Relaxed structures: I4/mmm WSi2(001) on I41md NbAs(001)

9 cells of WSi2(001) on 8 of NbAs(001), with [010] along [1-10]; the film is strained by +1.6% and +1.6% in the plane and −0.4% along its normal. The learned potential PET-MAD placed the film on the substrate, for up to three pairs of terminations. DFT then relaxed up to 6 Å on each side of the interface, with the rest of the substrate held and the rest of the film rigid, and the same atoms of each slab alone.

The interface (32 As, 32 Nb, 54 Si and 27 W atoms), relaxed in r2SCAN+rVV10:
145
Lattice="6.9071 6.9071 0 -6.9071 6.9071 0 0 0 35.84" pbc="T T F"
As -1.729 5.173 7.016
As 1.724 5.173 7.016
As -5.183 8.627 7.016
As -1.729 8.627 7.016
As 1.724 8.627 7.016
As 5.178 8.627 7.016
As -1.729 12.08 7.016
As 1.724 12.08 7.016
Nb 0 3.447 7.941
Nb -3.453 6.901 7.941
Nb 0 6.901 7.941
Nb 3.454 6.901 7.941
Nb -3.453 10.354 7.941
Nb 0 10.354 7.941
Nb 3.454 10.354 7.941
Nb 0 13.808 7.941
As 0.001 1.72 9.94
As -3.453 5.173 9.94
As 0.001 5.173 9.94
As 3.454 5.173 9.94
As -3.453 8.627 9.94
As 0.001 8.627 9.94
As 3.454 8.627 9.94
As 0.001 12.08 9.94
Nb -1.725 3.448 10.913
Nb 1.728 3.448 10.913
Nb -5.179 6.902 10.913
Nb -1.725 6.902 10.913
Nb 1.728 6.902 10.913
Nb 5.182 6.902 10.913
Nb -1.725 10.355 10.913
Nb 1.728 10.355 10.913
As 0.002 0.001 12.865
As -0.011 3.449 12.871
As -3.455 6.879 12.874
As 0.002 6.896 12.865
As 3.452 6.925 12.873
As -3.452 10.356 12.855
As 0.013 10.356 12.867
As 3.45 10.356 12.888
Nb 1.723 5.197 13.804
Nb 5.188 5.207 13.795
Nb -5.184 8.607 13.804
Nb -1.719 8.597 13.795
Nb -5.189 5.189 13.867
Nb -1.722 5.184 13.87
Nb 1.718 8.615 13.867
Nb 5.185 8.62 13.87
As 1.695 3.449 15.702
As -1.678 10.355 15.662
As -1.782 3.449 15.816
As -5.194 6.941 15.841
As -1.723 6.918 15.839
As 1.713 6.863 15.841
As 5.184 6.886 15.839
As 1.76 10.356 15.815
Nb 3.481 5.046 16.595
Nb -3.427 8.758 16.595
Nb 0.02 1.802 16.779
Nb 0.02 5.096 16.78
Nb -3.476 5.217 16.812
Nb 3.431 8.587 16.812
Nb -0.047 8.71 16.766
Nb -0.047 12.001 16.766
Si -1.387 10.355 18.541
Si 1.132 3.448 18.622
Si -1.398 5.821 18.731
Si -5.705 5.854 18.73
Si 1.202 7.95 18.731
Si 5.509 7.983 18.731
Si 3.253 6.025 18.767
Si -3.653 7.78 18.767
Si 3.315 10.356 18.783
W 0.993 1.164 19.95
W 3.327 3.448 19.857
W 0.993 5.733 19.95
W 5.614 5.73 19.916
W -1.292 8.074 19.916
W 0.976 10.355 19.927
W -1.245 3.448 19.96
W -3.57 5.685 19.999
W 3.337 8.118 20
Si 1.04 3.448 21.186
Si 3.319 5.695 21.21
Si -1.265 5.758 21.226
Si 5.642 8.046 21.226
Si -3.587 8.109 21.21
Si 0.975 8.064 21.214
Si -1.304 10.355 21.158
Si 0.975 12.647 21.214
Si 3.322 10.356 21.262
Si 1.017 1.141 22.521
Si -1.277 3.449 22.52
Si 3.317 3.449 22.508
Si 1.017 5.756 22.521
Si 5.615 5.753 22.512
Si -1.292 8.052 22.512
Si 1.007 10.356 22.513
Si -3.592 5.754 22.554
Si 3.315 8.051 22.554
W 1.014 3.449 23.812
W -1.289 5.751 23.812
W 3.316 5.751 23.812
W -3.591 8.054 23.812
W 1.014 8.054 23.812
W 5.618 8.054 23.812
W -1.289 10.356 23.812
W 3.316 10.356 23.812
W 1.014 12.659 23.812
Si 1.015 1.145 25.087
Si -1.288 3.448 25.087
Si 3.317 3.448 25.087
Si -3.59 5.75 25.087
Si 1.015 5.75 25.087
Si 5.619 5.75 25.087
Si -1.288 8.052 25.087
Si 3.317 8.052 25.087
Si 1.015 10.355 25.087
Si 1.016 3.446 26.382
Si -1.287 5.749 26.382
Si 3.318 5.749 26.382
Si -3.589 8.051 26.382
Si 1.016 8.051 26.382
Si 5.62 8.051 26.382
Si -1.287 10.354 26.382
Si 3.318 10.354 26.382
Si 1.016 12.656 26.382
W 1.014 1.146 27.64
W -1.289 3.448 27.64
W 3.316 3.448 27.64
W -3.591 5.75 27.64
W 1.014 5.75 27.64
W 5.618 5.75 27.64
W -1.289 8.053 27.64
W 3.316 8.053 27.64
W 1.014 10.355 27.64
Si 1.016 3.447 28.874
Si -1.286 5.749 28.874
Si 3.319 5.749 28.874
Si -3.588 8.052 28.874
Si 1.016 8.052 28.874
Si 5.621 8.052 28.874
Si -1.286 10.354 28.874
Si 3.319 10.354 28.874
Si 1.016 12.656 28.874

The strained slab of I4/mmm WSi2(001) alone (54 Si and 27 W atoms), relaxed in r2SCAN+rVV10:
81
Lattice="6.9071 6.9071 0 -6.9071 6.9071 0 0 0 24" pbc="T T F"
Si 1.003 3.45 6.957
Si -1.299 5.752 6.957
Si 3.305 5.752 6.957
Si -3.602 8.055 6.957
Si 1.003 8.055 6.957
Si 5.608 8.055 6.957
Si -1.3 10.357 6.957
Si 3.305 10.357 6.957
Si 1.003 12.659 6.957
W 1.003 1.148 8.145
W -1.3 3.45 8.145
W 3.305 3.45 8.145
W -3.602 5.752 8.145
W 1.003 5.752 8.145
W 5.607 5.752 8.145
W -1.3 8.055 8.145
W 3.305 8.055 8.145
W 1.003 10.357 8.145
Si 1.003 3.45 9.427
Si -1.3 5.752 9.427
Si 3.305 5.752 9.427
Si -3.602 8.055 9.427
Si 1.003 8.055 9.427
Si 5.608 8.055 9.427
Si -1.3 10.357 9.427
Si 3.305 10.357 9.427
Si 1.003 12.659 9.427
Si 1.003 1.147 10.711
Si -1.299 3.449 10.711
Si 3.306 3.45 10.711
Si -3.601 5.752 10.711
Si 1.003 5.752 10.711
Si 5.608 5.752 10.711
Si -1.299 8.054 10.711
Si 3.306 8.054 10.711
Si 1.003 10.357 10.711
W 1.003 3.45 12.001
W -1.299 5.752 12.001
W 3.306 5.752 12.001
W -3.601 8.054 12.001
W 1.003 8.054 12.001
W 5.608 8.054 12.001
W -1.299 10.357 12.001
W 3.306 10.357 12.001
W 1.003 12.659 12.001
Si 1.004 1.146 13.276
Si -1.298 3.448 13.276
Si 3.307 3.448 13.276
Si -3.6 5.751 13.276
Si 1.004 5.751 13.276
Si 5.609 5.751 13.276
Si -1.298 8.053 13.276
Si 3.307 8.053 13.276
Si 1.004 10.355 13.276
Si 1.005 3.447 14.571
Si -1.297 5.749 14.571
Si 3.308 5.749 14.571
Si -3.6 8.052 14.571
Si 1.005 8.052 14.571
Si 5.61 8.052 14.571
Si -1.297 10.354 14.571
Si 3.308 10.354 14.571
Si 1.005 12.657 14.571
W 1.003 1.146 15.828
W -1.299 3.449 15.828
W 3.306 3.449 15.828
W -3.602 5.751 15.828
W 1.003 5.751 15.828
W 5.608 5.751 15.828
W -1.299 8.053 15.828
W 3.306 8.053 15.828
W 1.003 10.356 15.828
Si 1.006 3.447 17.062
Si -1.296 5.75 17.062
Si 3.308 5.75 17.062
Si -3.599 8.052 17.062
Si 1.006 8.052 17.062
Si 5.611 8.052 17.062
Si -1.296 10.354 17.062
Si 3.308 10.354 17.062
Si 1.006 12.657 17.062
